Relaxed structures from a DFT study of N2 adsorbed on β-Si3N4(0001) with 6.0 OH and 6.0 NH per nm²

They can include metastable forms and reference structures, such as a clean host or a free molecule. Learned potentials proposed many of the starting structures, and made any amorphous part.

A slab (H36N62O9Si45), relaxed in r2SCAN+rVV10 with the first 60 atoms held:
152
Lattice="13.1581 0 0 -6.5791 11.3953 0 0 0 25" pbc="T T F"
H 10.907 0.976 5
H 6.859 1.361 5
H 1.971 1.461 5
H 4.328 4.775 5
H 0.28 5.159 5
H 8.55 5.26 5
H -2.251 8.573 5
H 6.859 8.957 5
H 1.971 9.058 5
H 4.546 1.866 5.36
H -0.657 2.727 5.36
H 9.268 3.005 5.359
H -2.033 5.664 5.36
H 5.922 6.525 5.36
H 2.689 6.803 5.359
H 4.546 9.463 5.36
H -0.657 10.323 5.36
H -3.89 10.602 5.359
N 8.772 0 6.197
Si 10.487 0.212 6.197
Si 7.731 1.379 6.197
Si 1.52 2.207 6.197
N -0.203 2.392 6.197
N 4.609 2.426 6.197
N 8.752 2.779 6.197
N 2.193 3.798 6.197
Si 3.908 4.011 6.197
Si 1.152 5.177 6.197
Si 8.099 6.006 6.197
N -1.97 6.225 6.197
N 6.376 6.191 6.197
N 2.173 6.577 6.197
N -4.386 7.597 6.197
Si -2.672 7.809 6.197
Si 7.731 8.975 6.197
Si 1.52 9.804 6.197
N -0.203 9.989 6.197
N 4.609 10.023 6.197
N -4.406 10.375 6.197
N 4.386 0 7.649
N 10.985 1.02 7.649
N 1.97 1.372 7.649
N 6.782 1.406 7.649
Si 5.059 1.591 7.649
Si -1.152 2.42 7.649
Si 9.251 3.586 7.649
N -2.193 3.799 7.649
N 4.406 4.818 7.649
N 0.203 5.205 7.649
N 8.549 5.171 7.649
Si -1.52 5.389 7.649
Si 5.427 6.218 7.649
Si 2.672 7.384 7.649
N 4.386 7.597 7.649
N -2.173 8.617 7.649
N 1.97 8.969 7.649
N 6.782 9.003 7.649
Si 5.059 9.188 7.649
Si -1.152 10.017 7.649
Si -3.908 11.183 7.649
N 8.772 0 9.12
Si 10.492 0.198 9.098
Si 7.74 1.391 9.098
Si 1.505 2.209 9.098
N -0.221 2.397 9.099
N 4.614 2.408 9.101
N 8.765 2.791 9.099
N 2.193 3.798 9.12
Si 3.914 3.996 9.099
Si 1.161 5.189 9.098
Si 8.083 6.008 9.098
N -1.966 6.207 9.099
N 6.357 6.196 9.101
N 2.187 6.59 9.1
N -4.386 7.597 9.12
Si -2.666 7.796 9.098
Si 7.74 8.988 9.098
Si 1.504 9.806 9.098
N -0.221 9.994 9.101
N 4.613 10.005 9.101
N -4.393 10.388 9.1
N 10.996 0.994 10.548
N 0.22 5.228 10.548
N 8.521 5.174 10.548
N 1.941 1.376 10.55
N 6.8 1.429 10.55
Si 5.079 1.587 10.564
Si -1.166 2.405 10.561
Si 9.245 3.606 10.561
N 4.417 4.791 10.551
Si -1.5 5.385 10.561
Si 5.414 6.203 10.565
Si 2.665 7.404 10.565
N -2.162 8.59 10.551
N 1.941 8.973 10.551
N 6.8 9.026 10.551
Si 5.079 9.184 10.565
Si -1.165 10.002 10.564
Si -3.914 11.202 10.564
N 4.386 0 10.66
N -2.193 3.799 10.657
N 4.386 7.597 10.664
Si 10.47 0.223 12.016
Si 7.735 1.362 12.016
Si 1.532 2.219 12.016
N -0.171 2.424 11.966
N 4.566 2.441 11.971
N 8.763 2.734 11.966
Si 3.889 4.018 12.018
Si 1.151 5.158 12.016
Si 8.115 6.015 12.016
N -2.014 6.237 11.966
N 6.412 6.217 11.97
N 2.178 6.532 11.97
Si -2.688 7.814 12.016
Si 7.733 8.957 12.018
Si 1.535 9.816 12.018
N -0.169 10.02 11.972
N 4.568 10.041 11.97
N -4.397 10.331 11.971
N 8.773 0.001 12.143
N 2.192 3.799 12.143
N -4.386 7.596 12.143
H 4.109 1.815 12.636
H 9.532 2.645 12.631
H -0.478 3.134 12.631
H -2.476 5.616 12.631
H 2.947 6.442 12.634
H 6.106 6.928 12.634
H 4.105 9.421 12.634
H -3.628 10.248 12.636
H -0.481 10.729 12.636
H 1.867 0.439 13.245
H 6.026 1.96 13.246
H -1.314 8.995 13.245
O 10.926 1.092 13.32
O 6.763 1.334 13.324
O 2.042 1.391 13.324
H 11.844 1.4 13.253
H 8.448 4.237 13.253
O 4.345 4.887 13.321
O 0.17 5.117 13.319
H 5.263 5.195 13.254
O 8.641 5.186 13.32
H -0.555 5.759 13.253
H 1.867 8.039 13.254
O -2.226 8.67 13.324
O 6.753 8.916 13.321
O 2.06 8.988 13.321
H 6.028 9.558 13.254
N 4.386 -0.001 14.69
N 4.382 -0.001 15.783

A slab (H36N62O9Si45), relaxed in r2SCAN+rVV10 with the first 60 atoms held:
152
Lattice="13.1581 0 0 -6.5791 11.3953 0 0 0 25" pbc="T T F"
H 10.907 0.976 5
H 6.859 1.361 5
H 1.971 1.461 5
H 4.328 4.775 5
H 0.28 5.159 5
H 8.55 5.26 5
H -2.251 8.573 5
H 6.859 8.957 5
H 1.971 9.058 5
H 4.546 1.866 5.36
H -0.657 2.727 5.36
H 9.268 3.005 5.359
H -2.033 5.664 5.36
H 5.922 6.525 5.36
H 2.689 6.803 5.359
H 4.546 9.463 5.36
H -0.657 10.323 5.36
H -3.89 10.602 5.359
N 8.772 0 6.197
Si 10.487 0.212 6.197
Si 7.731 1.379 6.197
Si 1.52 2.207 6.197
N -0.203 2.392 6.197
N 4.609 2.426 6.197
N 8.752 2.779 6.197
N 2.193 3.798 6.197
Si 3.908 4.011 6.197
Si 1.152 5.177 6.197
Si 8.099 6.006 6.197
N -1.97 6.225 6.197
N 6.376 6.191 6.197
N 2.173 6.577 6.197
N -4.386 7.597 6.197
Si -2.672 7.809 6.197
Si 7.731 8.975 6.197
Si 1.52 9.804 6.197
N -0.203 9.989 6.197
N 4.609 10.023 6.197
N -4.406 10.375 6.197
N 4.386 0 7.649
N 10.985 1.02 7.649
N 1.97 1.372 7.649
N 6.782 1.406 7.649
Si 5.059 1.591 7.649
Si -1.152 2.42 7.649
Si 9.251 3.586 7.649
N -2.193 3.799 7.649
N 4.406 4.818 7.649
N 0.203 5.205 7.649
N 8.549 5.171 7.649
Si -1.52 5.389 7.649
Si 5.427 6.218 7.649
Si 2.672 7.384 7.649
N 4.386 7.597 7.649
N -2.173 8.617 7.649
N 1.97 8.969 7.649
N 6.782 9.003 7.649
Si 5.059 9.188 7.649
Si -1.152 10.017 7.649
Si -3.908 11.183 7.649
N 8.772 0 9.12
Si 10.492 0.199 9.098
Si 7.74 1.391 9.098
Si 1.505 2.209 9.098
N -0.221 2.397 9.1
N 4.614 2.409 9.1
N 8.766 2.791 9.1
N 2.193 3.798 9.118
Si 3.913 3.997 9.098
Si 1.161 5.188 9.098
Si 8.083 6.008 9.098
N -1.965 6.207 9.1
N 6.358 6.196 9.1
N 2.186 6.589 9.101
N -4.386 7.597 9.12
Si -2.666 7.795 9.098
Si 7.74 8.987 9.098
Si 1.505 9.806 9.098
N -0.221 9.995 9.1
N 4.613 10.005 9.1
N -4.393 10.388 9.1
N 10.995 0.995 10.549
N 1.943 1.375 10.548
N 6.799 1.429 10.549
N 4.416 4.794 10.548
N 0.22 5.224 10.55
N 8.521 5.174 10.549
N -2.165 8.594 10.547
N 1.942 8.973 10.549
N 6.798 9.024 10.55
Si 5.079 1.588 10.564
Si -1.164 2.405 10.564
Si 9.245 3.605 10.564
Si -1.5 5.387 10.565
Si 5.414 6.204 10.564
Si 2.663 7.402 10.565
Si 5.078 9.184 10.564
Si -1.165 10.003 10.563
Si -3.914 11.201 10.564
N 4.386 0.001 10.664
N -2.192 3.799 10.664
N 4.384 7.597 10.664
Si 10.469 0.223 12.016
Si 7.731 1.359 12.016
Si 1.538 2.217 12.015
N -0.166 2.416 11.97
N 4.569 2.446 11.97
N 8.757 2.734 11.97
Si 3.89 4.021 12.015
Si 1.149 5.156 12.018
Si 8.117 6.015 12.017
N -2.008 6.25 11.962
N 6.413 6.219 11.968
N 2.173 6.534 11.972
Si -2.689 7.82 12.014
Si 7.73 8.955 12.017
Si 1.536 9.815 12.016
N -0.167 10.016 11.97
N 4.567 10.042 11.97
N -4.403 10.33 11.969
N 8.772 0.001 12.142
N 2.194 3.798 12.136
N -4.386 7.597 12.146
H 4.106 1.826 12.634
H 9.526 2.643 12.634
H -0.472 3.126 12.636
H 2.942 6.441 12.636
H 6.106 6.928 12.634
H 4.106 9.422 12.635
H -3.634 10.24 12.633
H -0.472 10.729 12.632
H -2.431 5.632 12.654
H 8.441 4.234 13.246
H -1.318 9.003 13.245
H 1.87 0.443 13.256
O 10.923 1.092 13.32
O 6.751 1.317 13.32
O 2.066 1.391 13.319
H 11.841 1.398 13.255
H 6.027 1.959 13.255
O 4.342 4.892 13.319
O 0.189 5.089 13.334
H 5.261 5.198 13.255
O 8.63 5.183 13.323
H 1.87 8.038 13.251
O -2.236 8.696 13.316
O 6.751 8.914 13.322
O 2.062 8.987 13.32
H 6.027 9.557 13.257
H -0.52 5.747 13.354
N -2.225 6.145 15.273
N -2.823 6.438 16.139

A slab (H36N62O9Si45), relaxed in r2SCAN+rVV10 with the first 60 atoms held:
152
Lattice="13.1581 0 0 -6.5791 11.3953 0 0 0 25" pbc="T T F"
H 10.907 0.976 5
H 6.859 1.361 5
H 1.971 1.461 5
H 4.328 4.775 5
H 0.28 5.159 5
H 8.55 5.26 5
H -2.251 8.573 5
H 6.859 8.957 5
H 1.971 9.058 5
H 4.546 1.866 5.36
H -0.657 2.727 5.36
H 9.268 3.005 5.359
H -2.033 5.664 5.36
H 5.922 6.525 5.36
H 2.689 6.803 5.359
H 4.546 9.463 5.36
H -0.657 10.323 5.36
H -3.89 10.602 5.359
N 8.772 0 6.197
Si 10.487 0.212 6.197
Si 7.731 1.379 6.197
Si 1.52 2.207 6.197
N -0.203 2.392 6.197
N 4.609 2.426 6.197
N 8.752 2.779 6.197
N 2.193 3.798 6.197
Si 3.908 4.011 6.197
Si 1.152 5.177 6.197
Si 8.099 6.006 6.197
N -1.97 6.225 6.197
N 6.376 6.191 6.197
N 2.173 6.577 6.197
N -4.386 7.597 6.197
Si -2.672 7.809 6.197
Si 7.731 8.975 6.197
Si 1.52 9.804 6.197
N -0.203 9.989 6.197
N 4.609 10.023 6.197
N -4.406 10.375 6.197
N 4.386 0 7.649
N 10.985 1.02 7.649
N 1.97 1.372 7.649
N 6.782 1.406 7.649
Si 5.059 1.591 7.649
Si -1.152 2.42 7.649
Si 9.251 3.586 7.649
N -2.193 3.799 7.649
N 4.406 4.818 7.649
N 0.203 5.205 7.649
N 8.549 5.171 7.649
Si -1.52 5.389 7.649
Si 5.427 6.218 7.649
Si 2.672 7.384 7.649
N 4.386 7.597 7.649
N -2.173 8.617 7.649
N 1.97 8.969 7.649
N 6.782 9.003 7.649
Si 5.059 9.188 7.649
Si -1.152 10.017 7.649
Si -3.908 11.183 7.649
N 8.772 0 9.12
Si 10.493 0.198 9.099
Si 7.74 1.391 9.098
Si 1.504 2.21 9.098
N -0.222 2.397 9.101
N 4.613 2.409 9.099
N 8.766 2.792 9.1
N 2.193 3.799 9.119
Si 3.913 3.997 9.098
Si 1.161 5.19 9.098
Si 8.083 6.008 9.099
N -1.966 6.206 9.1
N 6.358 6.195 9.101
N 2.187 6.59 9.1
N -4.386 7.597 9.119
Si -2.666 7.795 9.098
Si 7.74 8.988 9.098
Si 1.505 9.806 9.098
N -0.221 9.994 9.099
N 4.614 10.005 9.1
N -4.393 10.388 9.099
N 1.942 1.376 10.548
N 6.8 1.429 10.548
N -2.163 8.591 10.548
N 10.995 0.993 10.551
Si 5.079 1.586 10.561
Si -1.165 2.404 10.565
Si 9.244 3.606 10.565
N 4.417 4.792 10.551
N 0.221 5.228 10.551
N 8.52 5.175 10.551
Si -1.5 5.386 10.565
Si 5.414 6.203 10.565
Si 2.665 7.404 10.564
N 1.941 8.973 10.55
N 6.8 9.026 10.55
Si 5.079 9.184 10.564
Si -1.166 10.002 10.561
Si -3.913 11.203 10.561
N 4.386 0 10.657
N -2.193 3.799 10.664
N 4.386 7.597 10.66
Si 10.469 0.22 12.018
Si 7.73 1.36 12.016
Si 1.536 2.217 12.016
N -0.167 2.418 11.97
N 4.566 2.439 11.967
N 8.757 2.734 11.97
Si 3.891 4.016 12.016
Si 1.155 5.158 12.018
Si 8.114 6.018 12.018
N -2.011 6.243 11.97
N 6.41 6.22 11.972
N 2.182 6.533 11.972
Si -2.688 7.819 12.016
Si 7.735 8.959 12.016
Si 1.532 9.816 12.016
N -0.171 10.02 11.966
N 4.566 10.038 11.972
N -4.395 10.332 11.966
N 8.771 0 12.142
N 2.193 3.797 12.142
N -4.385 7.598 12.142
H 4.105 1.819 12.631
H 9.525 2.644 12.635
H -0.473 3.128 12.635
H -2.473 5.623 12.635
H 2.951 6.45 12.637
H 6.097 6.928 12.636
H 4.109 9.413 12.636
H -3.627 10.243 12.631
H -0.478 10.73 12.631
H 5.263 5.196 13.248
H 1.868 8.037 13.248
H 6.027 9.559 13.246
H 1.868 0.44 13.255
O 10.923 1.088 13.322
O 6.75 1.319 13.32
O 2.062 1.389 13.32
H 11.841 1.394 13.257
H 6.026 1.961 13.255
H 8.445 4.242 13.257
O 4.352 4.871 13.325
O 0.175 5.117 13.322
O 8.639 5.19 13.322
H -0.549 5.76 13.257
O -2.234 8.688 13.32
O 6.764 8.932 13.325
H -1.315 8.995 13.255
O 2.042 8.989 13.325
N 4.392 7.607 14.692
N 4.404 7.63 15.784

A slab (H36N62O9Si45), relaxed in r2SCAN+rVV10 with the first 60 atoms held:
152
Lattice="13.1581 0 0 -6.5791 11.3953 0 0 0 25" pbc="T T F"
H 10.907 0.976 5
H 6.859 1.361 5
H 1.971 1.461 5
H 4.328 4.775 5
H 0.28 5.159 5
H 8.55 5.26 5
H -2.251 8.573 5
H 6.859 8.957 5
H 1.971 9.058 5
H 4.546 1.866 5.36
H -0.657 2.727 5.36
H 9.268 3.005 5.359
H -2.033 5.664 5.36
H 5.922 6.525 5.36
H 2.689 6.803 5.359
H 4.546 9.463 5.36
H -0.657 10.323 5.36
H -3.89 10.602 5.359
N 8.772 0 6.197
Si 10.487 0.212 6.197
Si 7.731 1.379 6.197
Si 1.52 2.207 6.197
N -0.203 2.392 6.197
N 4.609 2.426 6.197
N 8.752 2.779 6.197
N 2.193 3.798 6.197
Si 3.908 4.011 6.197
Si 1.152 5.177 6.197
Si 8.099 6.006 6.197
N -1.97 6.225 6.197
N 6.376 6.191 6.197
N 2.173 6.577 6.197
N -4.386 7.597 6.197
Si -2.672 7.809 6.197
Si 7.731 8.975 6.197
Si 1.52 9.804 6.197
N -0.203 9.989 6.197
N 4.609 10.023 6.197
N -4.406 10.375 6.197
N 4.386 0 7.649
N 10.985 1.02 7.649
N 1.97 1.372 7.649
N 6.782 1.406 7.649
Si 5.059 1.591 7.649
Si -1.152 2.42 7.649
Si 9.251 3.586 7.649
N -2.193 3.799 7.649
N 4.406 4.818 7.649
N 0.203 5.205 7.649
N 8.549 5.171 7.649
Si -1.52 5.389 7.649
Si 5.427 6.218 7.649
Si 2.672 7.384 7.649
N 4.386 7.597 7.649
N -2.173 8.617 7.649
N 1.97 8.969 7.649
N 6.782 9.003 7.649
Si 5.059 9.188 7.649
Si -1.152 10.017 7.649
Si -3.908 11.183 7.649
N 8.772 0 9.12
Si 10.492 0.198 9.098
Si 7.74 1.391 9.098
Si 1.505 2.209 9.098
N -0.221 2.397 9.1
N 4.613 2.409 9.101
N 8.766 2.791 9.1
N 2.192 3.798 9.118
Si 3.912 3.997 9.099
Si 1.161 5.189 9.098
Si 8.084 6.008 9.098
N -1.966 6.207 9.1
N 6.358 6.195 9.1
N 2.187 6.589 9.1
N -4.386 7.597 9.12
Si -2.666 7.796 9.098
Si 7.74 8.988 9.099
Si 1.505 9.806 9.098
N -0.221 9.995 9.1
N 4.613 10.005 9.1
N -4.392 10.388 9.1
N 10.995 0.994 10.549
N 1.943 1.375 10.548
N 6.8 1.429 10.549
N 4.413 4.794 10.55
N 0.219 5.227 10.548
N 8.525 5.175 10.547
N -2.163 8.592 10.55
N 1.943 8.973 10.549
N 6.799 9.025 10.55
Si 5.079 1.589 10.565
Si -1.164 2.405 10.564
Si 9.245 3.605 10.563
Si -1.501 5.386 10.564
Si 5.415 6.202 10.565
Si 2.665 7.402 10.564
Si 5.079 9.183 10.564
Si -1.164 10.002 10.564
Si -3.913 11.201 10.564
N 4.387 0.002 10.665
N -2.192 3.798 10.664
N 4.386 7.596 10.664
Si 10.47 0.222 12.016
Si 7.732 1.359 12.016
Si 1.537 2.217 12.015
N -0.167 2.416 11.97
N 4.572 2.449 11.972
N 8.758 2.733 11.97
Si 3.89 4.023 12.017
Si 1.151 5.156 12.015
Si 8.117 6.015 12.014
N -2.011 6.244 11.969
N 6.416 6.211 11.962
N 2.176 6.532 11.97
Si -2.689 7.82 12.017
Si 7.73 8.955 12.017
Si 1.538 9.814 12.016
N -0.166 10.015 11.97
N 4.568 10.041 11.97
N -4.4 10.329 11.968
N 8.773 0 12.142
N 2.192 3.798 12.136
N -4.386 7.597 12.146
H 4.107 1.828 12.636
H 9.528 2.64 12.632
H -0.472 3.128 12.634
H -2.474 5.624 12.633
H 2.943 6.442 12.635
H 4.105 9.421 12.634
H -3.633 10.24 12.634
H -0.472 10.725 12.635
H 6.092 6.884 12.655
H 8.458 4.237 13.244
H 6.026 9.564 13.249
H 1.871 0.442 13.255
O 10.923 1.092 13.32
O 6.752 1.318 13.32
O 2.066 1.39 13.319
H 11.841 1.398 13.255
H 6.026 1.958 13.251
O 4.313 4.889 13.333
O 0.172 5.113 13.319
O 8.649 5.186 13.316
H -0.552 5.756 13.256
H 1.87 8.038 13.254
O -2.235 8.689 13.322
O 6.754 8.926 13.324
H -1.316 8.994 13.257
O 2.064 8.987 13.32
H 5.237 5.175 13.35
N 6.429 6.464 15.277
N 6.968 6.793 16.168
